Relaxed structures from a DFT study of a regular Hf-O bond near the interface of amorphous HfO2 on amorphous SiO2

They can include metastable forms and reference structures, such as a clean host or a free molecule. Learned potentials proposed many of the starting structures, and made any amorphous part.

A reaction's end (FHHf40O150Si35), relaxed in r2SCAN:
227
Lattice="11 0 0 0 11 0 0 0 24.3671" pbc="T T T"
O 7.025 3.685 0.075
Si 7.987 2.37 0.188
Hf 8.048 7.348 0.173
Hf 3.327 10.762 0.205
O 1.219 3.245 0.562
O 0.825 8.725 0.611
O 7.015 1.254 0.923
Hf 4.345 7.602 0.89
O 9.306 2.79 1.08
Hf 10.605 4.594 1.15
O 6.259 8.015 1.237
O 1.655 0.269 1.259
O 9.044 8.704 1.425
Hf 10.828 10.417 1.411
O 8.734 5.811 1.49
Hf 7.26 10.078 1.487
O 3.99 0.897 1.86
O 3.463 9.282 1.854
O 8.998 0.138 1.994
Hf 2.236 2.093 2.073
O 0.678 5.842 2.273
O 4.162 3.38 2.514
O 3.457 6.707 2.459
Hf 5.655 1.955 2.687
O 0.151 1.34 2.902
O 5.836 10.796 2.923
O 7.378 3.012 2.97
O 0.207 9.149 3.027
Hf 9.238 1.871 3.118
O 9.827 4.108 3.231
Hf 7.917 4.964 3.21
Hf 1.625 7.623 3.191
O 7.545 9.145 3.322
O 1.496 3.422 3.409
Hf 9.344 8.301 3.44
Hf 3.727 10.447 3.485
O 6.002 5.515 3.604
Hf 4.039 5.098 3.657
O 2.541 0.991 3.922
Hf 0.415 4.966 4.324
O 8.356 6.669 4.345
O 8.183 0.593 4.388
O 10.923 7.084 4.381
O 2.773 8.736 4.428
O 5.373 1.682 4.624
O 2.215 5.969 4.576
Hf 6.668 10.116 4.854
Hf 1.124 1.943 5.015
O 10.011 2.303 5.17
O 4.677 10.171 5.208
O 3.895 3.872 5.291
O 7.65 4.416 5.425
O 6.159 8.175 5.436
O 9.294 9.088 5.352
O 4.52 6.266 5.567
Hf 6.588 6.234 5.698
O 0.287 0.153 5.776
O 1.301 3.851 5.821
O 10.203 5.274 6.007
Hf 9.201 0.329 6.114
Hf 4.128 8.35 6.095
Hf 9.845 7.27 6.221
Hf 4.461 2.205 6.327
O 2.442 1.635 6.622
Hf 9.089 3.611 6.551
Hf 2.795 5.138 6.57
O 7.3 10.632 6.71
O 8.072 6.77 7.08
O 0.487 8.028 7.081
O 8.374 1.838 7.165
O 2.751 9.686 7.318
Hf 0.796 10.059 7.34
O 3.207 7 7.441
O 4.862 0.545 7.49
O 5.934 2.879 7.578
O 3.469 3.693 7.937
O 5.089 8.755 7.853
O 9.791 10.377 7.867
O 0.037 3.014 8.036
O 1.29 5.5 7.983
O 5.89 5.768 8.119
Hf 6.737 0.977 8.217
O 8.883 4.279 8.433
Hf 1.872 2.28 8.49
Hf 1.701 7.399 8.744
O 0.934 0.478 8.818
Hf 3.989 10.333 8.891
Hf 7.84 6.019 9.01
Hf 10.853 4.66 9.208
O 9.846 6.542 9.194
Hf 5.225 3.993 9.255
Hf 4.948 7.399 9.312
O 3.361 1.268 9.487
O 0.446 8.918 9.487
O 8.293 0.915 9.587
O 3.2 8.478 9.641
O 5.971 10.45 9.626
O 6.968 7.638 9.799
Hf 10.13 10.878 9.809
O 3.882 5.797 9.941
O 5.999 2.171 10.052
O 7.019 4.518 10.164
O 1.433 3.566 10.274
O 1.128 6.276 10.444
Hf 8.221 2.753 10.607
O 9.138 9.326 10.72
Hf 10.443 7.685 10.85
O 9.878 3.982 10.937
O 10.133 1.469 11.02
O 4.042 3.636 11.003
Hf 7.085 9.406 10.958
Hf 4.252 1.674 11.337
O 5.129 8.397 11.278
H 1.94 10.545 11.339
O 3.648 10.569 11.318
Hf 2.662 5.102 11.396
F 0.981 10.599 11.465
O 8.923 6.699 11.787
Hf 0.308 2.769 11.905
Si 4.149 9.304 12.213
O 7.303 10.914 12.175
O 2.369 1.929 12.275
O 7.797 2.474 12.456
O 0.397 7.757 12.547
O 5.391 1.552 12.926
O 7.241 8.252 12.934
O 0.989 4.408 13.036
O 3.488 5.919 12.989
O 2.921 8.643 13.039
Si 6.964 1.214 13.066
Si 8.369 7.078 13.234
O 5.171 9.77 13.418
O 0.332 1.84 13.689
Si 1.882 1.444 13.784
O 2.149 10.893 13.998
O 7.69 5.874 14.067
Si 0.049 7.623 14.103
Si 6.156 8.699 14.12
O 9.44 7.807 14.215
O 9.643 4.216 14.311
Si 4.324 6.067 14.357
O 5.365 7.33 14.383
Si 2.311 9.356 14.378
Si 0.229 4.638 14.492
O 7.426 0.943 14.591
O 5.064 4.638 14.586
O 0.427 6.211 14.772
O 2.769 2.243 14.857
O 0.897 8.762 14.864
Si 8.366 4.833 15.121
O 7.04 9.397 15.279
O 3.348 9.229 15.609
O 7.214 3.854 15.733
O 3.487 6.324 15.741
Si 7.638 10.864 15.752
O 0.676 3.891 15.85
Si 5.596 3.934 15.951
O 4.95 2.47 16.227
Si 3.399 2.023 16.329
O 9.181 10.897 16.273
O 9.019 5.613 16.378
O 3.137 0.519 16.822
O 0.303 1.419 16.845
O 6.777 0.286 17.046
Si 0.899 2.929 17.125
Si 3.341 9.95 17.052
O 5.047 4.826 17.211
Si 4.241 6.248 17.185
O 2.505 2.908 17.355
O 5.433 7.328 17.391
Si 10.006 0.642 17.462
O 4.741 9.801 17.77
Si 8.951 5.75 17.978
O 2.315 9.171 18.03
Si 6.145 10.385 18.206
O 9.149 1.789 18.252
O 3.159 6.6 18.337
O 7.697 6.596 18.421
O 0.187 3.43 18.497
O 10.267 6.512 18.503
Si 6.466 7.552 18.618
O 7.027 9.072 18.556
O 10.389 10.567 18.616
O 8.738 4.319 18.681
Si 9.696 3.093 19.058
Si 2.595 7.951 19.073
O 5.957 0.285 19.511
O 1.228 7.593 19.786
Si 10.686 7.211 19.893
O 5.838 7.167 20.059
Si 9.884 10.184 20.114
O 9.861 8.573 20.22
O 3.61 8.449 20.251
O 8.409 10.761 20.423
Si 7.012 0.516 20.693
O 9.66 2.894 20.677
O 7.199 2.103 20.812
O 10.479 6.152 21.109
Si 4.685 7.587 21.109
O 10.882 10.867 21.2
Si 8.351 2.87 21.64
O 3.906 6.294 21.695
O 7.803 4.34 22.014
O 6.337 10.963 22.042
O 5.407 8.487 22.271
O 0.973 1.858 22.598
Si 0.409 0.319 22.653
O 5.193 4.241 22.655
Si 10.656 6.562 22.671
O 1.017 7.501 22.657
O 2.583 4.109 22.765
Si 3.86 5.149 22.861
O 8.547 2.057 23.046
Si 6.15 9.72 23.023
O 1.713 10.274 22.969
Si 6.677 4.638 23.157
O 9.411 7.429 23.155
Si 1.975 2.789 23.496
O 6.76 6.164 23.593
Si 1.586 8.674 23.576
O 10.771 5.308 23.7
O 3.19 8.615 23.838
O 7.522 9.332 23.793
O 10.436 0.025 23.881
O 3.119 1.78 24.051
O 3.913 5.922 24.271
O 5.284 10.251 24.306

A reaction's end (FHHf40O150Si35), relaxed in r2SCAN:
227
Lattice="11 0 0 0 11 0 0 0 24.3671" pbc="T T T"
O 7.066 3.685 0.08
Si 8.021 2.363 0.188
Hf 8.043 7.343 0.173
Hf 3.346 10.763 0.206
O 1.239 3.257 0.565
O 0.889 8.719 0.673
O 7.037 1.249 0.898
Hf 4.349 7.593 0.879
O 9.331 2.777 1.095
Hf 10.606 4.576 1.157
O 6.259 8.011 1.213
O 1.673 0.289 1.274
O 9.051 8.705 1.407
O 8.729 5.805 1.494
Hf 7.273 10.091 1.468
Hf 10.848 10.436 1.453
O 3.531 9.309 1.825
O 4.016 0.902 1.855
O 9.001 0.14 2.011
Hf 2.27 2.117 2.081
O 0.638 5.858 2.287
O 3.432 6.704 2.435
O 4.138 3.38 2.495
Hf 5.66 1.962 2.686
O 5.882 10.832 2.935
O 0.147 1.3 2.951
O 7.392 2.982 2.981
O 0.177 9.146 3.044
Hf 9.235 1.855 3.161
O 9.819 4.094 3.244
Hf 7.916 4.946 3.212
Hf 1.59 7.625 3.168
O 7.521 9.116 3.281
O 1.469 3.429 3.396
Hf 9.311 8.263 3.412
Hf 3.762 10.457 3.473
Hf 4.006 5.102 3.64
O 5.985 5.456 3.61
O 2.566 1.004 3.929
Hf 0.373 4.977 4.342
O 8.327 6.643 4.307
O 2.811 8.728 4.35
O 8.214 0.563 4.426
O 10.907 7.109 4.413
O 5.337 1.734 4.616
O 2.177 5.985 4.563
Hf 6.721 10.067 4.866
Hf 1.11 1.914 5.006
O 10.018 2.295 5.205
O 4.731 10.149 5.175
O 3.829 3.885 5.272
O 9.205 9.084 5.306
O 6.169 8.135 5.427
O 7.688 4.405 5.465
O 4.487 6.253 5.526
Hf 6.571 6.191 5.686
O 0.319 0.106 5.803
O 1.27 3.851 5.806
O 10.186 5.334 6.048
Hf 4.111 8.326 6.023
Hf 9.243 0.28 6.149
Hf 4.427 2.252 6.308
Hf 9.869 7.354 6.251
Hf 2.736 5.172 6.548
Hf 9.152 3.612 6.631
O 2.415 1.627 6.66
O 7.29 10.648 6.745
O 8.062 6.805 7.054
O 0.513 8.079 7.134
O 2.806 9.665 7.083
O 8.412 1.817 7.195
O 4.898 0.578 7.426
O 3.182 7.007 7.432
Hf 0.875 10.142 7.468
O 5.903 2.901 7.576
O 5.087 8.742 7.822
O 9.751 10.132 7.791
O 10.981 3.254 7.946
O 3.419 3.748 7.891
O 1.262 5.525 8.042
O 5.827 5.767 8.025
Hf 6.744 1.025 8.201
O 0.379 0.856 8.532
Hf 1.78 2.314 8.493
O 8.732 4.246 8.551
Hf 4.003 10.312 8.685
Hf 1.669 7.388 8.782
Hf 7.77 6.074 8.931
Hf 5.073 4.041 9.214
O 9.765 6.529 9.241
Hf 10.799 4.691 9.277
Hf 4.871 7.353 9.263
F 2.087 10.532 9.278
O 3.413 1.465 9.466
O 3.207 8.428 9.615
O 0.375 8.911 9.562
O 8.347 1.172 9.678
O 5.953 10.515 9.653
Hf 9.922 10.893 9.722
O 6.877 7.629 9.792
O 3.776 5.766 9.901
O 5.965 2.278 10.042
O 6.808 4.71 10.211
O 1.385 3.547 10.269
O 1.04 6.286 10.524
Hf 7.934 3.018 10.564
O 8.97 9.271 10.615
O 9.847 3.676 10.901
Hf 10.371 7.736 10.874
Hf 6.976 9.367 10.983
O 4.017 3.696 11.097
O 10.861 0.805 11.17
H 2.638 10.488 11.206
Hf 4.218 1.755 11.322
O 5.053 8.342 11.305
O 3.582 10.532 11.444
Hf 2.562 5.083 11.461
Hf 0.273 2.56 11.866
O 8.963 6.629 11.89
O 7.374 10.868 12.177
O 2.368 1.854 12.306
Si 4.12 9.191 12.304
O 7.821 2.457 12.415
O 0.289 8.046 12.573
O 5.426 1.495 12.847
O 1.026 4.326 12.935
Si 7.003 1.185 13.021
O 3.462 5.92 13.011
O 7.225 8.199 12.962
O 2.887 8.586 13.132
Si 8.364 7.045 13.305
O 5.181 9.742 13.415
Si 1.854 1.407 13.816
O 0.33 1.903 13.763
O 1.958 10.823 13.957
Si 0.005 7.659 14.106
O 9.633 4.171 14.24
O 7.68 5.854 14.153
Si 6.163 8.676 14.151
O 9.401 7.797 14.31
Si 0.229 4.585 14.373
Si 4.302 6.053 14.377
O 5.337 7.328 14.417
Si 2.247 9.336 14.447
O 0.417 6.175 14.549
O 7.432 0.941 14.566
O 5.053 4.627 14.605
O 2.81 2.125 14.877
O 0.897 8.665 14.999
Si 8.397 4.768 15.132
O 7.043 9.405 15.288
O 3.341 9.331 15.626
O 7.217 3.821 15.749
Si 7.649 10.881 15.743
O 0.705 3.925 15.769
O 3.456 6.309 15.754
Si 5.599 3.929 15.971
O 4.937 2.476 16.276
O 9.19 10.922 16.271
Si 3.387 2.023 16.382
O 9.142 5.464 16.388
O 0.287 1.477 16.823
O 6.791 0.306 17.035
O 3.084 0.555 16.96
Si 0.876 2.995 17.076
Si 3.332 9.981 17.105
O 5.071 4.849 17.218
Si 4.209 6.237 17.2
O 2.48 2.977 17.329
O 5.336 7.38 17.417
Si 10.006 0.687 17.458
O 4.75 9.85 17.778
Si 8.951 5.746 17.962
O 2.332 9.131 18.044
O 9.139 1.837 18.235
O 7.656 6.619 18.181
Si 6.161 10.413 18.204
O 0.139 3.521 18.427
O 3.112 6.532 18.352
O 10.23 6.545 18.519
O 7.022 9.083 18.545
Si 6.457 7.563 18.573
O 10.414 10.627 18.618
O 8.693 4.37 18.761
Si 9.68 3.138 19.052
Si 2.602 7.906 19.086
O 5.984 0.326 19.5
O 1.232 7.588 19.811
Si 10.683 7.228 19.907
O 5.913 7.135 20.04
Si 9.909 10.216 20.112
O 3.66 8.396 20.223
O 9.877 8.604 20.21
O 8.43 10.787 20.401
Si 7.037 0.54 20.687
O 9.694 2.902 20.667
O 7.23 2.124 20.821
O 10.475 6.167 21.119
Si 4.747 7.552 21.089
O 10.895 10.876 21.218
Si 8.392 2.882 21.643
O 3.969 6.261 21.677
O 7.837 4.348 22.021
O 6.363 10.964 22.022
O 5.444 8.482 22.239
O 0.98 1.851 22.621
Si 0.415 0.312 22.68
O 5.221 4.207 22.666
Si 10.653 6.561 22.687
O 1.012 7.5 22.693
O 2.603 4.098 22.751
Si 3.891 5.125 22.854
O 8.595 2.066 23.046
Si 6.169 9.721 23.002
O 1.717 10.264 22.995
Si 6.702 4.628 23.16
O 9.408 7.431 23.158
Si 1.991 2.788 23.501
O 6.762 6.158 23.583
Si 1.602 8.666 23.608
O 10.763 5.299 23.707
O 3.212 8.603 23.824
O 7.533 9.332 23.782
O 10.446 0.005 23.907
O 3.138 1.785 24.056
O 3.928 5.907 24.258
O 5.296 10.267 24.27

A reaction's end (FHHf40O150Si35), relaxed in HSE06:
227
Lattice="11 0 0 0 11 0 0 0 24.3671" pbc="T T T"
O 7.005 3.676 0.069
Si 7.974 2.371 0.185
Hf 8.036 7.348 0.164
Hf 3.323 10.766 0.205
O 1.199 3.249 0.556
O 0.803 8.745 0.58
O 7.013 1.257 0.929
Hf 4.334 7.606 0.882
O 9.291 2.799 1.071
Hf 10.592 4.606 1.141
O 6.246 8.022 1.222
O 1.657 0.264 1.266
O 9.02 8.7 1.423
Hf 10.829 10.421 1.395
O 8.73 5.811 1.486
Hf 7.257 10.078 1.486
O 3.474 9.292 1.844
O 3.986 0.905 1.861
O 9 0.136 1.982
Hf 2.228 2.094 2.067
O 0.672 5.839 2.275
O 4.162 3.389 2.522
O 3.451 6.71 2.455
Hf 5.647 1.959 2.689
O 0.146 1.34 2.893
O 5.832 10.803 2.921
O 7.375 3.011 2.968
O 0.203 9.134 3.002
Hf 9.237 1.869 3.105
O 9.825 4.107 3.218
Hf 7.917 4.957 3.208
Hf 1.622 7.615 3.202
O 7.542 9.158 3.322
O 1.488 3.415 3.407
Hf 9.339 8.309 3.436
Hf 3.721 10.452 3.479
O 6.006 5.524 3.601
Hf 4.043 5.107 3.661
O 2.534 0.996 3.914
Hf 0.415 4.962 4.311
O 8.35 6.678 4.332
O 8.19 0.596 4.382
O 10.92 7.084 4.375
O 2.773 8.74 4.419
O 5.362 1.682 4.623
O 2.215 5.967 4.573
Hf 6.661 10.131 4.849
Hf 1.122 1.945 5.012
O 10.009 2.31 5.164
O 4.67 10.17 5.197
O 3.902 3.885 5.297
O 9.303 9.083 5.348
O 7.654 4.429 5.41
O 6.156 8.192 5.438
O 4.526 6.277 5.558
Hf 6.596 6.256 5.67
O 0.283 0.166 5.783
O 1.301 3.855 5.812
O 10.203 5.275 5.986
Hf 9.197 0.344 6.114
Hf 4.127 8.357 6.095
Hf 9.847 7.27 6.211
Hf 4.458 2.211 6.329
Hf 9.089 3.623 6.54
O 2.442 1.645 6.623
Hf 2.792 5.138 6.568
O 7.302 10.653 6.698
O 8.075 6.761 7.072
O 0.481 8.032 7.078
O 8.376 1.853 7.162
O 2.743 9.679 7.326
Hf 0.788 10.062 7.341
O 3.209 6.997 7.434
O 4.862 0.552 7.493
O 5.93 2.879 7.581
O 3.47 3.693 7.938
O 5.084 8.755 7.852
O 9.791 10.387 7.862
O 1.291 5.51 7.98
O 0.056 3.026 8.052
O 5.889 5.769 8.145
Hf 6.737 0.985 8.221
O 8.906 4.301 8.417
Hf 1.878 2.28 8.496
Hf 1.706 7.408 8.734
O 0.927 0.483 8.813
Hf 3.996 10.329 8.888
Hf 7.845 6.016 9.005
Hf 10.864 4.668 9.217
O 9.848 6.544 9.209
Hf 5.231 3.992 9.259
Hf 4.953 7.398 9.313
O 3.358 1.259 9.499
O 0.447 8.92 9.478
O 8.3 0.93 9.581
O 3.208 8.477 9.639
O 5.98 10.448 9.617
O 6.968 7.636 9.796
Hf 10.127 10.889 9.804
O 3.896 5.798 9.955
O 5.995 2.17 10.052
O 7.037 4.503 10.152
O 1.439 3.578 10.293
O 1.138 6.284 10.436
Hf 8.229 2.751 10.617
O 9.142 9.331 10.711
O 9.883 3.975 10.936
Hf 10.448 7.693 10.85
O 10.144 1.471 11.021
O 4.044 3.634 11.002
Hf 7.088 9.401 10.953
Hf 4.253 1.674 11.344
O 5.133 8.406 11.278
O 3.658 10.57 11.329
Hf 2.675 5.109 11.395
H 1.956 10.543 11.352
F 1.002 10.586 11.465
O 8.926 6.707 11.779
Hf 0.313 2.772 11.919
Si 4.157 9.306 12.221
O 7.304 10.906 12.17
O 2.373 1.936 12.296
O 7.806 2.459 12.46
O 0.398 7.728 12.551
O 5.402 1.544 12.923
O 7.244 8.244 12.926
O 3.493 5.906 13.004
O 2.927 8.649 13.044
Si 6.97 1.202 13.064
O 0.964 4.399 13.066
Si 8.372 7.071 13.225
O 5.178 9.759 13.427
O 0.332 1.834 13.695
Si 1.879 1.441 13.797
O 7.694 5.862 14.046
O 2.14 10.89 13.999
Si 0.047 7.611 14.105
Si 6.167 8.688 14.115
O 9.439 7.796 14.207
O 9.637 4.218 14.377
Si 4.333 6.064 14.366
O 5.378 7.321 14.379
Si 2.302 9.356 14.378
Si 0.223 4.636 14.525
O 7.437 0.925 14.584
O 5.065 4.635 14.602
O 0.42 6.209 14.794
O 2.762 2.223 14.883
O 0.889 8.759 14.853
Si 8.349 4.855 15.142
O 7.061 9.383 15.265
O 3.323 9.233 15.617
Si 7.65 10.849 15.743
O 7.207 3.867 15.75
O 3.515 6.332 15.755
O 0.685 3.896 15.881
Si 5.591 3.928 15.964
O 4.95 2.463 16.231
Si 3.404 2.013 16.348
O 9.187 10.894 16.272
O 8.945 5.688 16.39
O 0.307 1.418 16.845
O 3.165 0.513 16.857
O 6.776 0.257 17.029
Si 0.908 2.919 17.143
Si 3.343 9.943 17.062
O 5.032 4.802 17.227
Si 4.269 6.242 17.196
O 2.511 2.894 17.374
O 5.498 7.277 17.397
Si 10.014 0.639 17.458
O 4.753 9.751 17.752
Si 8.951 5.76 17.993
O 2.32 9.179 18.05
O 9.158 1.78 18.25
Si 6.148 10.356 18.188
O 3.198 6.624 18.343
O 0.202 3.402 18.522
O 10.284 6.503 18.497
O 7.731 6.586 18.55
O 8.761 4.302 18.636
Si 6.487 7.539 18.648
O 7.037 9.057 18.554
O 10.4 10.567 18.609
Si 9.7 3.082 19.055
Si 2.605 7.955 19.083
O 5.96 0.268 19.484
O 1.241 7.565 19.776
Si 10.697 7.206 19.886
O 5.821 7.187 20.075
Si 9.895 10.185 20.104
O 9.89 8.577 20.208
O 3.595 8.458 20.276
O 8.414 10.75 20.405
Si 7.012 0.492 20.67
O 9.633 2.897 20.672
O 7.186 2.077 20.807
O 10.477 6.16 21.107
Si 4.669 7.588 21.124
O 10.88 10.877 21.192
Si 8.325 2.859 21.633
O 3.894 6.288 21.693
O 7.769 4.323 22.003
O 6.332 10.924 22.005
O 5.389 8.468 22.298
Si 0.415 0.331 22.639
O 0.983 1.865 22.583
O 1.001 7.524 22.642
O 5.175 4.239 22.658
Si 10.648 6.578 22.664
O 2.574 4.112 22.768
Si 3.847 5.15 22.861
O 8.525 2.057 23.043
Si 6.141 9.713 23.017
O 1.717 10.287 22.954
O 9.395 7.431 23.145
Si 6.659 4.628 23.154
Si 1.964 2.796 23.498
O 6.757 6.149 23.596
Si 1.575 8.692 23.558
O 10.771 5.334 23.7
O 3.172 8.626 23.843
O 7.509 9.331 23.791
O 10.45 0.046 23.87
O 3.099 1.793 24.076
O 3.902 5.929 24.264
O 5.276 10.271 24.284

A reaction's end (FHHf40O150Si35), relaxed in HSE06:
227
Lattice="11 0 0 0 11 0 0 0 24.3671" pbc="T T T"
O 7.05 3.67 0.079
Si 8.013 2.359 0.189
Hf 8.032 7.336 0.171
Hf 3.347 10.765 0.205
O 1.226 3.26 0.559
O 0.881 8.741 0.656
O 7.039 1.245 0.906
Hf 4.341 7.593 0.869
O 9.322 2.779 1.09
Hf 10.593 4.583 1.149
O 6.248 8.013 1.2
O 1.685 0.29 1.282
O 9.027 8.693 1.408
O 8.728 5.799 1.499
Hf 7.273 10.085 1.468
Hf 10.86 10.445 1.45
O 3.545 9.316 1.812
O 4.022 0.905 1.852
O 9.005 0.13 2.001
Hf 2.283 2.124 2.07
O 0.637 5.848 2.287
O 3.431 6.703 2.429
O 4.139 3.384 2.501
Hf 5.658 1.961 2.691
O 5.88 10.833 2.935
O 0.137 1.276 2.953
O 7.391 2.98 2.981
O 0.173 9.129 3.025
Hf 9.233 1.845 3.151
O 9.82 4.086 3.233
Hf 7.921 4.936 3.225
Hf 1.587 7.612 3.173
O 7.519 9.122 3.284
O 1.459 3.412 3.39
Hf 9.307 8.268 3.41
Hf 3.758 10.458 3.464
Hf 4.016 5.11 3.644
O 5.994 5.461 3.614
O 2.564 1.007 3.915
Hf 0.378 4.964 4.327
O 8.327 6.651 4.307
O 2.81 8.727 4.335
O 8.215 0.559 4.418
O 10.907 7.101 4.402
O 5.327 1.731 4.615
O 2.179 5.977 4.556
Hf 6.713 10.072 4.862
Hf 1.109 1.905 4.998
O 10.016 2.291 5.196
O 4.723 10.141 5.162
O 3.839 3.894 5.275
O 9.218 9.079 5.307
O 6.165 8.142 5.43
O 7.699 4.414 5.454
O 4.491 6.26 5.518
Hf 6.579 6.205 5.675
O 0.318 0.116 5.824
O 1.274 3.845 5.794
O 10.193 5.325 6.031
Hf 4.105 8.327 6.019
Hf 9.239 0.282 6.144
Hf 9.872 7.341 6.235
Hf 4.425 2.255 6.31
Hf 2.732 5.167 6.542
Hf 9.161 3.611 6.626
O 2.418 1.635 6.657
O 7.293 10.657 6.733
O 8.07 6.795 7.051
O 0.499 8.08 7.135
O 2.797 9.661 7.087
O 8.41 1.822 7.186
O 4.9 0.581 7.422
O 3.171 7.002 7.416
Hf 0.867 10.142 7.486
O 5.898 2.898 7.581
O 5.078 8.732 7.816
O 9.755 10.167 7.801
O 3.421 3.747 7.889
O 10.984 3.25 7.95
O 1.259 5.523 8.039
O 5.827 5.768 8.038
Hf 6.744 1.026 8.197
Hf 1.788 2.324 8.492
O 8.744 4.255 8.54
O 0.414 0.848 8.567
Hf 4.009 10.303 8.67
Hf 1.67 7.385 8.773
Hf 7.771 6.068 8.929
Hf 5.075 4.037 9.217
Hf 10.8 4.691 9.28
O 9.761 6.523 9.259
Hf 4.874 7.348 9.264
F 2.109 10.506 9.307
O 3.41 1.466 9.473
O 3.213 8.414 9.609
O 0.375 8.904 9.554
O 5.964 10.505 9.629
O 8.344 1.179 9.67
Hf 9.924 10.909 9.735
O 6.872 7.622 9.792
O 3.785 5.762 9.906
O 5.961 2.278 10.047
O 6.816 4.7 10.203
O 1.381 3.553 10.275
O 1.045 6.286 10.516
Hf 7.931 3.01 10.572
O 8.978 9.279 10.614
O 9.844 3.674 10.897
Hf 10.373 7.738 10.875
Hf 6.978 9.364 10.97
O 4.011 3.697 11.094
O 10.829 0.822 11.196
H 2.671 10.469 11.163
Hf 4.209 1.758 11.329
O 5.055 8.362 11.313
Hf 2.566 5.09 11.463
O 3.593 10.541 11.464
Hf 0.273 2.572 11.875
O 8.963 6.64 11.89
O 7.353 10.866 12.163
O 2.364 1.864 12.323
Si 4.129 9.203 12.322
O 7.819 2.445 12.416
O 0.298 8.022 12.576
O 5.425 1.498 12.847
O 1.017 4.337 12.943
Si 6.997 1.178 13.018
O 3.469 5.92 13.016
O 7.227 8.201 12.96
O 2.894 8.602 13.145
Si 8.367 7.049 13.303
O 5.184 9.743 13.437
Si 1.841 1.406 13.825
O 0.329 1.929 13.775
O 1.904 10.82 13.938
O 7.687 5.857 14.147
Si 0.004 7.649 14.107
Si 6.173 8.674 14.153
O 9.629 4.173 14.26
O 9.403 7.8 14.303
Si 0.224 4.583 14.385
Si 4.308 6.058 14.38
O 5.346 7.328 14.416
Si 2.228 9.35 14.446
O 7.439 0.924 14.554
O 5.051 4.632 14.612
O 0.406 6.17 14.565
O 2.806 2.081 14.903
O 0.892 8.657 14.998
Si 8.392 4.778 15.139
O 7.063 9.395 15.284
O 3.307 9.384 15.633
Si 7.657 10.873 15.736
O 7.21 3.833 15.751
O 0.702 3.927 15.78
O 3.471 6.321 15.758
Si 5.595 3.933 15.975
O 4.93 2.484 16.28
O 9.192 10.931 16.274
Si 3.386 2.024 16.405
O 9.123 5.482 16.394
O 0.289 1.483 16.829
O 6.786 0.291 17.018
O 3.099 0.574 17.03
Si 0.875 2.998 17.085
Si 3.325 9.996 17.124
O 5.066 4.847 17.222
Si 4.218 6.239 17.202
O 2.477 2.989 17.334
O 5.355 7.364 17.424
Si 10.009 0.695 17.458
O 4.754 9.83 17.765
Si 8.954 5.75 17.97
O 2.336 9.138 18.061
O 9.143 1.842 18.234
O 7.668 6.622 18.22
Si 6.159 10.404 18.189
O 3.121 6.543 18.349
O 0.142 3.515 18.439
O 10.236 6.546 18.522
O 7.019 9.082 18.546
Si 6.462 7.562 18.585
O 10.42 10.637 18.617
O 8.703 4.37 18.757
Si 9.681 3.138 19.055
Si 2.607 7.906 19.09
O 5.991 0.328 19.477
O 1.24 7.574 19.808
Si 10.69 7.231 19.905
O 5.913 7.144 20.049
Si 9.916 10.222 20.107
O 3.658 8.39 20.233
O 9.898 8.613 20.202
O 8.435 10.784 20.39
Si 7.037 0.524 20.671
O 9.676 2.901 20.668
O 7.22 2.105 20.827
O 10.474 6.179 21.12
Si 4.743 7.544 21.093
O 10.894 10.884 21.217
Si 8.376 2.871 21.644
O 3.97 6.247 21.667
O 7.816 4.333 22.021
O 6.357 10.925 21.988
O 5.434 8.459 22.256
O 0.993 1.855 22.609
Si 0.423 0.321 22.673
O 5.209 4.199 22.671
Si 10.644 6.574 22.685
O 0.995 7.522 22.688
O 2.599 4.098 22.751
Si 3.885 5.122 22.85
O 8.582 2.063 23.048
Si 6.163 9.708 22.994
O 1.723 10.275 22.984
Si 6.689 4.613 23.163
O 9.391 7.429 23.153
Si 1.985 2.794 23.503
O 6.757 6.137 23.595
Si 1.595 8.682 23.598
O 10.762 5.32 23.708
O 3.2 8.611 23.825
O 7.522 9.325 23.78
O 10.465 0.022 23.905
O 3.125 1.801 24.081
O 3.919 5.912 24.245
O 5.29 10.279 24.245
